Relaxed structures from a DFT study of gaseous Zr(OiPr)2; name: diisopropoxozirconium

They can include metastable forms and fragments. An ion may have rearranged or come apart. Learned potentials proposed many of the starting structures.

The neutral form of Zr(OiPr)2 (6 C, 14 H, 2 O and 1 Zr atoms, singlet), relaxed in ωB97X-D3(BJ):
23
pbc="F F F"
Zr -1.163 -1.761 1.01
C -0.165 -1.285 -2.748
C 0.622 -2.061 -1.698
C 1.93 -1.374 -1.322
O -0.174 -2.234 -0.541
H 0.414 -1.189 -3.68
H -1.113 -1.796 -2.975
H -0.396 -0.272 -2.377
H 0.845 -3.07 -2.09
H 1.729 -0.362 -0.934
H 2.456 -1.948 -0.543
H 2.592 -1.285 -2.198
C -0.714 1.79 3.116
C -1.208 1.421 1.722
C -0.259 1.884 0.622
O -1.382 0.018 1.643
H -0.622 2.883 3.219
H -1.415 1.424 3.881
H 0.272 1.336 3.302
H -2.2 1.881 1.558
H 0.736 1.432 0.765
H -0.147 2.98 0.634
H -0.64 1.586 -0.368

The cation of Zr(OiPr)2 (6 C, 14 H, 2 O and 1 Zr atoms, charge +1, doublet), relaxed in ωB97X-D3(BJ):
23
pbc="F F F"
Zr -0.988 -2.036 1.283
C -0.513 -1.15 -2.539
C 0.499 -1.787 -1.603
C 1.687 -0.898 -1.28
O -0.172 -2.131 -0.366
H -0.039 -0.932 -3.508
H -1.364 -1.824 -2.72
H -0.889 -0.203 -2.12
H 0.846 -2.747 -2.016
H 1.351 0.06 -0.852
H 2.369 -1.389 -0.57
H 2.252 -0.68 -2.2
C 0.634 1.391 2.381
C -0.818 1.128 2.021
C -1.261 1.784 0.725
O -1.012 -0.302 1.907
H 0.792 2.47 2.53
H 0.911 0.874 3.312
H 1.302 1.054 1.573
H -1.476 1.441 2.848
H -0.618 1.466 -0.111
H -1.187 2.878 0.815
H -2.306 1.531 0.49

The anion of Zr(OiPr)2 (6 C, 14 H, 2 O and 1 Zr atoms, charge -1, doublet), relaxed in ωB97X-D3(BJ):
23
pbc="F F F"
Zr 0.219 -0.237 -0.094
C -0.09 -0.315 4.029
C 0.413 -1.392 3.062
C -0.402 -2.682 3.189
O 0.38 -0.925 1.758
H -0.029 -0.653 5.079
H 0.51 0.601 3.913
H -1.138 -0.064 3.795
H 1.465 -1.628 3.335
H -0.023 -3.436 2.48
H -1.457 -2.483 2.937
H -0.35 -3.095 4.212
C 1.084 0.961 -3.989
C -0.227 0.987 -3.197
C -0.796 2.406 -3.102
O -0.038 0.455 -1.932
H 1.473 -0.069 -4.037
H 0.944 1.339 -5.017
H 1.839 1.583 -3.479
H -0.966 0.362 -3.746
H -1.734 2.395 -2.525
H -0.995 2.831 -4.102
H -0.082 3.059 -2.571
